Relaxed structures from a DFT study of an interstitial N2 molecule in amorphous In-Ga oxide (In:Ga = 2:1)

They can include metastable forms and reference structures, such as a clean host or a free molecule. Learned potentials proposed many of the starting structures, and made any amorphous part.

A periodic cell (Ga24In48N2O108), relaxed in r2SCAN:
182
Lattice="13.109 0 0 0 13.109 0 0 0 13.109" pbc="T T T"
In 10.437 1.132 0.042
In 7.782 6.357 0.005
O 5.744 6.782 0.102
O 8.403 8.383 0.056
O 6.259 0.954 0.209
O 1.534 9.795 0.192
In 3.612 10.233 0.312
In 0.222 11.375 0.397
In 4.214 0.878 0.642
O 1.053 4.957 0.574
O 8.872 12.712 0.557
O 8.782 2.186 0.746
O 7.074 4.229 0.748
O 4.195 3.042 0.782
Ga 10.331 9.134 0.846
O 3.31 12.169 1.001
O 1.015 1.965 1.054
O 10.88 4.636 1.098
O 11.335 7.542 1.055
In 7.03 9.746 1.225
In 0.585 7.234 1.415
In 12.82 3.738 1.548
O 11.822 10.235 1.533
In 2.783 4.623 1.707
Ga 5.695 3.693 1.842
In 8.989 3.946 1.755
O 4.799 9.466 1.798
O 9.108 10.176 1.845
In 7.448 0.519 1.921
In 4.82 7.313 1.94
O 8.837 6.028 1.974
O 2.67 6.807 2.001
O 6.401 11.713 2.047
In 10.324 11.927 1.978
O 11.227 0.693 2.196
O 0.798 12.15 2.312
O 4.686 5.122 2.427
Ga 10.786 6.274 2.374
O 6.762 7.976 2.485
O 12.708 5.796 2.603
In 0.149 1.073 2.714
Ga 2.623 12.447 2.705
O 3.647 0.908 2.847
O 0.919 8.647 2.894
O 6.305 2.297 2.964
O 1.649 3.664 3.159
O 12.123 2.908 3.367
Ga 7.861 6.862 3.43
O 9.576 8.023 3.369
In 12.724 10.111 3.446
O 8.824 0.14 3.457
O 9.238 3.27 3.622
In 5.41 10.813 3.661
O 6.797 5.181 3.757
Ga 9.272 9.815 3.776
O 3.292 11.163 3.833
O 10.797 10.969 3.918
In 10.381 1.63 4.013
In 2.233 7.44 3.975
O 10.737 5.809 4.229
O 4.306 7.145 4.306
O 7.595 10.502 4.268
Ga 5.009 5.394 4.426
O 1.191 0.953 4.486
In 4.906 1.343 4.481
In 12.601 4.728 4.476
In 7.51 3.41 4.634
Ga 2.181 2.707 4.672
O 3.935 3.922 4.814
O 0.564 11.304 4.966
O 5.793 12.601 4.982
O 12.121 8.803 5.139
O 1.056 6.245 5.236
O 7.687 7.276 5.246
In 7.947 12.469 5.246
In 10.31 7.515 5.331
Ga 2.284 10.688 5.324
O 11.661 1.014 5.584
O 2.358 8.846 5.564
O 5.249 9.736 5.599
O 9.461 9.406 5.735
O 0.96 3.59 5.824
Ga 0.119 12.99 5.78
O 8.892 1.627 5.897
O 3.358 1.775 5.926
O 6.132 2.425 5.857
In 7.379 9.321 6.08
O 11.497 4.013 6.213
In 11.193 10.543 6.183
O 9.723 12.11 6.25
O 5.373 5.737 6.325
O 7.982 4.481 6.394
In 4.485 7.883 6.413
In 0.466 8.13 6.514
O 3.004 11.635 6.719
Ga 1.339 5.119 6.826
Ga 7.175 6.183 6.763
Ga 10.164 0.608 6.943
In 4.428 3.563 6.884
In 5.123 11.529 6.958
In 12.605 2.529 7.091
O 9.521 6.771 7.115
O 7.208 11.309 7.072
In 9.894 4.67 7.201
O 12.294 11.988 7.174
O 0.835 0.869 7.283
In 7.539 2.391 7.489
O 6.528 7.99 7.471
In 2.885 0.511 7.635
O 0.291 6.409 7.645
O 2.968 4.946 7.653
O 11.448 8.761 7.72
O 0.867 9.773 7.698
O 4.978 0.308 7.998
O 3.289 7.792 8.114
O 8.53 0.636 8.349
O 11.215 1.366 8.292
N 9.556 10.023 8.439
O 5.852 3.28 8.454
O 0.461 3.854 8.523
N 9.913 11.059 8.565
O 8.952 3.438 8.705
Ga 10.389 7.487 8.657
In 2.62 10.121 8.688
O 4.626 10.324 8.655
O 7.191 5.878 8.77
O 3.201 2.241 8.91
O 10.713 5.547 9.018
Ga 3.118 6.218 9.02
In 7.651 11.966 9.032
In 12.959 12.924 8.988
Ga 7.038 7.839 9.268
In 12.669 9.508 9.327
O 2.086 12.284 9.324
In 12.785 5.665 9.466
Ga 1.593 2.821 9.559
O 7.339 9.843 9.63
Ga 6.064 4.633 9.747
In 5.058 1.2 9.907
In 9.668 1.798 9.873
O 8.897 7.676 9.868
O 11.864 7.671 10.011
O 0.459 1.475 10.108
O 12.09 11.35 10.118
In 8.974 5.221 10.177
O 4.489 5.575 10.16
O 1.666 6.105 10.185
O 1.408 9.415 10.292
O 6.108 12.424 10.373
O 5.786 7.993 10.632
In 5.432 10.193 10.601
O 9.028 11.538 10.945
O 7.908 1.284 11.008
O 5.54 2.966 11.005
O 10.85 0.664 11.109
Ga 2.611 12.482 11.123
O 9.652 3.44 11.335
O 1.779 3.468 11.339
O 7.211 4.929 11.26
In 8.587 9.438 11.334
Ga 10.814 11.915 11.324
O 12.398 5.223 11.522
O 3.704 11.027 11.481
O 3.625 0.924 11.592
Ga 4.64 6.873 11.728
In 3.813 3.618 11.84
Ga 1.394 5.441 11.931
Ga 1.765 8.637 11.852
In 11.445 7.286 11.998
O 9.749 5.973 12.086
O 10.652 9.358 12.101
In 7.402 12.596 12.102
O 1.089 12.7 12.134
In 0.53 1.643 12.172
In 7.428 2.87 12.207
O 3.541 8.322 12.187
Ga 10.96 4.293 12.312
O 0.6 7.313 12.435
O 6.747 10.518 12.372
O 3.31 5.52 12.515
O 11.899 2.677 12.863
O 11.453 12.231 13.052

A periodic cell (Ga24In48N2O108), relaxed in HSE06:
182
Lattice="13.109 0 0 0 13.109 0 0 0 13.109" pbc="T T T"
In 10.432 1.124 0.047
In 7.791 6.375 0.024
O 8.373 8.397 0.04
O 5.752 6.758 0.077
O 6.273 0.93 0.227
O 1.546 9.818 0.189
In 3.622 10.228 0.3
In 0.233 11.384 0.421
In 4.237 0.871 0.632
O 1.086 4.93 0.573
O 8.883 12.717 0.584
O 8.793 2.199 0.716
O 7.077 4.219 0.734
O 4.198 3.032 0.775
Ga 10.358 9.137 0.858
O 3.366 12.16 0.997
O 0.981 1.973 1.053
O 10.868 4.625 1.081
O 11.33 7.532 1.066
In 7.03 9.746 1.218
In 0.597 7.186 1.423
In 12.815 3.731 1.529
O 11.837 10.246 1.557
In 8.981 3.937 1.742
In 2.786 4.601 1.738
Ga 5.698 3.686 1.829
O 4.805 9.448 1.77
O 9.122 10.167 1.843
In 7.449 0.497 1.929
In 4.819 7.305 1.902
O 8.836 6.016 1.979
O 2.674 6.788 2.021
In 10.335 11.918 1.984
O 6.421 11.684 2.072
O 11.232 0.675 2.218
O 0.839 12.195 2.29
O 4.694 5.121 2.41
Ga 10.789 6.242 2.354
O 6.754 7.956 2.459
O 12.711 5.747 2.58
In 0.154 1.079 2.717
Ga 2.656 12.441 2.683
O 3.673 0.896 2.844
O 0.879 8.6 2.899
O 6.307 2.304 2.959
O 1.672 3.63 3.167
O 12.12 2.912 3.35
Ga 7.856 6.872 3.432
O 9.546 8.028 3.384
O 8.807 0.153 3.473
In 12.703 10.064 3.478
O 9.221 3.251 3.601
In 5.415 10.82 3.676
O 6.799 5.193 3.766
Ga 9.26 9.817 3.782
O 3.306 11.159 3.822
O 10.789 10.95 3.924
In 10.376 1.628 4.005
In 2.233 7.444 3.981
O 10.764 5.835 4.211
O 4.292 7.15 4.319
O 7.592 10.502 4.286
Ga 5.016 5.414 4.417
O 1.167 0.967 4.498
In 4.919 1.352 4.476
In 12.585 4.715 4.471
In 7.515 3.429 4.632
Ga 2.162 2.692 4.69
O 3.953 3.947 4.81
O 0.564 11.311 4.931
O 5.797 12.613 4.981
O 1.051 6.246 5.228
O 12.111 8.801 5.183
In 7.94 12.466 5.248
O 7.683 7.286 5.253
In 10.302 7.521 5.321
Ga 2.281 10.702 5.308
O 2.324 8.863 5.546
O 11.646 1.02 5.579
O 5.248 9.737 5.606
O 9.453 9.407 5.746
O 6.145 2.437 5.844
O 0.943 3.598 5.826
Ga 0.102 12.992 5.771
O 8.888 1.643 5.907
O 3.369 1.794 5.914
In 7.378 9.33 6.088
O 11.491 4.016 6.219
In 11.167 10.542 6.206
O 5.381 5.758 6.324
O 9.709 12.122 6.253
O 7.997 4.498 6.387
In 4.5 7.881 6.412
In 0.477 8.136 6.529
O 3 11.656 6.696
In 4.45 3.602 6.849
Ga 1.341 5.13 6.805
Ga 7.179 6.191 6.763
Ga 10.154 0.624 6.93
In 5.103 11.523 6.965
In 12.595 2.534 7.099
O 9.568 6.772 7.104
O 7.183 11.317 7.074
In 9.899 4.679 7.212
O 12.302 11.979 7.155
O 0.825 0.87 7.278
In 7.54 2.409 7.485
O 6.537 8.007 7.474
In 2.877 0.523 7.615
O 2.957 4.926 7.646
O 0.296 6.408 7.643
O 0.87 9.754 7.729
O 11.428 8.806 7.766
O 4.949 0.29 8.014
O 3.288 7.77 8.082
O 11.204 1.361 8.284
O 8.5 0.651 8.358
O 5.849 3.317 8.419
O 0.438 3.837 8.543
N 9.549 10.107 8.456
N 9.928 11.124 8.599
O 8.958 3.436 8.691
Ga 10.392 7.499 8.664
In 2.606 10.129 8.715
O 4.601 10.335 8.664
O 7.213 5.901 8.767
O 3.173 2.2 8.932
O 10.706 5.56 9.029
Ga 3.112 6.207 9.004
In 7.616 11.989 9.021
In 12.97 12.912 8.972
Ga 7.046 7.862 9.268
O 2.073 12.273 9.33
In 12.669 9.502 9.352
In 12.784 5.663 9.465
Ga 1.573 2.802 9.571
O 7.338 9.879 9.643
Ga 6.066 4.649 9.717
In 5 1.175 9.917
In 9.665 1.796 9.868
O 8.9 7.722 9.856
O 11.873 7.662 10.024
O 0.448 1.45 10.12
O 4.507 5.606 10.131
O 12.1 11.357 10.116
In 8.976 5.213 10.178
O 1.664 6.078 10.176
O 1.406 9.392 10.305
O 6.116 12.447 10.382
O 5.788 8.021 10.624
In 5.442 10.215 10.599
O 7.942 1.279 11.041
O 5.514 2.934 10.988
O 9.051 11.529 10.976
O 10.835 0.673 11.121
Ga 2.597 12.463 11.131
O 7.21 4.881 11.223
O 1.792 3.448 11.343
O 9.672 3.453 11.298
In 8.592 9.452 11.339
Ga 10.831 11.934 11.324
O 12.391 5.231 11.528
O 3.701 11.009 11.472
O 3.624 0.887 11.605
Ga 4.649 6.883 11.707
In 3.819 3.616 11.846
Ga 1.417 5.435 11.931
Ga 1.764 8.635 11.874
In 11.435 7.27 12.002
O 9.724 5.979 12.084
O 10.654 9.319 12.12
In 7.428 12.597 12.104
In 0.524 1.633 12.177
In 7.422 2.869 12.189
O 3.536 8.308 12.201
O 1.094 12.702 12.159
Ga 10.963 4.278 12.299
O 6.746 10.543 12.378
O 3.325 5.516 12.479
O 0.612 7.301 12.457
O 11.892 2.666 12.857
O 11.464 12.226 13.056

A periodic cell (Ga24In48O108), relaxed in r2SCAN:
180
Lattice="13.109 0 0 0 13.109 0 0 0 13.109" pbc="T T T"
In 7.766 6.346 0.008
In 10.458 1.13 0.108
O 5.725 6.785 0.095
O 8.427 8.355 0.053
O 6.31 0.89 0.155
O 1.565 9.776 0.222
In 3.663 10.195 0.224
In 0.268 11.371 0.414
O 8.912 12.666 0.492
In 4.283 0.832 0.614
O 1.026 4.973 0.557
O 8.752 2.143 0.776
O 4.203 2.99 0.76
O 7.059 4.217 0.765
Ga 10.36 9.117 0.864
O 3.385 12.126 0.944
O 1 2 1.024
O 10.849 4.599 1.117
O 11.34 7.512 1.066
In 7.051 9.718 1.187
In 0.547 7.223 1.42
In 12.808 3.737 1.544
O 11.832 10.236 1.603
In 2.763 4.612 1.659
O 4.838 9.443 1.728
Ga 5.667 3.665 1.843
In 8.962 3.918 1.778
O 9.117 10.159 1.844
In 7.477 0.461 1.887
In 4.822 7.301 1.947
O 8.816 6.004 1.999
O 2.647 6.826 1.968
O 6.421 11.681 2.016
In 10.347 11.893 2.001
O 11.236 0.671 2.191
O 0.859 12.213 2.263
O 4.644 5.087 2.427
Ga 10.768 6.244 2.373
O 6.765 7.963 2.51
O 12.695 5.754 2.611
Ga 2.672 12.415 2.631
In 0.178 1.082 2.695
O 3.672 0.876 2.809
O 6.293 2.271 2.952
O 0.768 8.566 2.994
O 1.647 3.639 3.13
O 12.098 2.884 3.36
Ga 7.842 6.827 3.447
O 9.598 8.027 3.364
O 8.841 0.07 3.451
O 9.2 3.227 3.644
In 12.599 10.031 3.617
In 5.451 10.809 3.658
O 6.738 5.169 3.769
Ga 9.262 9.811 3.798
O 3.337 11.15 3.782
In 2.23 7.422 3.946
In 10.372 1.602 4.006
O 10.74 10.994 3.996
O 10.717 5.788 4.224
O 4.292 7.13 4.275
O 7.591 10.501 4.275
Ga 4.939 5.357 4.442
O 1.127 0.982 4.507
In 4.9 1.306 4.474
In 12.556 4.697 4.481
In 7.46 3.404 4.629
Ga 2.163 2.706 4.671
O 3.866 3.901 4.866
O 0.606 11.305 4.913
O 5.801 12.585 4.994
O 1.086 6.248 5.249
O 7.751 7.201 5.281
In 10.284 7.494 5.321
Ga 2.325 10.721 5.267
In 7.971 12.446 5.294
O 12.063 8.802 5.442
O 2.385 8.875 5.524
O 11.577 0.921 5.594
O 5.23 9.716 5.579
O 9.406 9.375 5.745
O 0.908 3.591 5.803
Ga 0.096 12.948 5.762
O 8.829 1.473 5.88
O 3.337 1.706 5.892
O 6.098 2.421 5.857
In 7.338 9.273 6.072
O 11.397 3.923 6.169
O 5.302 5.733 6.318
O 7.997 4.472 6.388
In 4.441 7.893 6.406
In 0.634 8.075 6.52
In 11.035 10.468 6.538
O 2.977 11.621 6.726
O 9.581 11.995 6.669
Ga 1.269 5.098 6.846
Ga 7.082 6.118 6.753
Ga 10.146 0.585 6.993
In 4.312 3.469 6.962
O 7.15 11.233 7.035
In 5.101 11.532 7.004
In 12.568 2.499 7.06
O 9.697 6.821 7.172
O 12.313 11.972 7.168
O 0.822 0.869 7.254
In 9.9 4.706 7.251
In 7.524 2.381 7.466
O 6.47 7.94 7.452
O 2.912 4.98 7.635
O 0.125 6.378 7.589
In 2.881 0.523 7.671
O 0.715 9.684 7.779
O 3.123 7.789 8.034
O 4.953 0.315 8.055
O 11.206 1.37 8.316
O 10.777 9.337 8.32
O 8.523 0.643 8.385
O 5.85 3.269 8.443
O 0.396 3.864 8.481
O 4.56 10.242 8.61
O 3.131 2.367 8.748
O 8.913 3.43 8.702
O 7.167 5.849 8.743
In 2.532 10.127 8.691
Ga 10.311 7.577 8.766
In 8.034 11.735 8.86
In 12.978 12.945 8.947
Ga 3.077 6.231 9.003
O 10.666 5.494 9.094
Ga 7.022 7.786 9.251
O 2.092 12.29 9.314
In 12.554 9.564 9.45
Ga 1.553 2.846 9.504
In 12.734 5.646 9.46
O 7.474 9.729 9.511
Ga 6.026 4.618 9.752
In 9.599 1.811 9.873
In 5.429 1.104 9.957
O 8.842 7.559 9.966
O 11.871 7.625 9.972
O 0.453 1.482 10.089
O 4.482 5.643 10.107
O 12.14 11.467 10.146
In 8.933 5.209 10.205
O 1.623 6.096 10.166
O 6.35 12.253 10.19
O 1.343 9.485 10.348
In 5.528 10.216 10.482
O 5.79 8.02 10.618
O 9.142 11.469 10.785
O 7.679 1.329 10.892
O 5.541 3.016 10.981
Ga 2.683 12.5 11.096
O 10.711 0.699 11.164
O 1.747 3.448 11.305
O 7.171 4.978 11.277
In 8.645 9.382 11.296
Ga 10.851 11.963 11.321
O 9.554 3.404 11.391
O 3.794 11.04 11.419
O 3.771 0.917 11.511
O 12.37 5.196 11.528
Ga 4.639 6.861 11.701
In 3.774 3.499 11.816
Ga 1.398 5.417 11.911
Ga 1.732 8.627 11.858
In 11.449 7.238 11.994
In 7.487 12.543 11.999
O 9.75 5.934 12.121
O 3.504 8.279 12.145
O 10.698 9.306 12.108
In 0.52 1.635 12.153
In 7.408 2.879 12.226
O 1.188 12.724 12.155
Ga 10.917 4.273 12.318
O 6.852 10.482 12.302
O 0.57 7.307 12.431
O 3.311 5.441 12.482
O 11.882 2.674 12.846
O 11.518 12.228 13.038
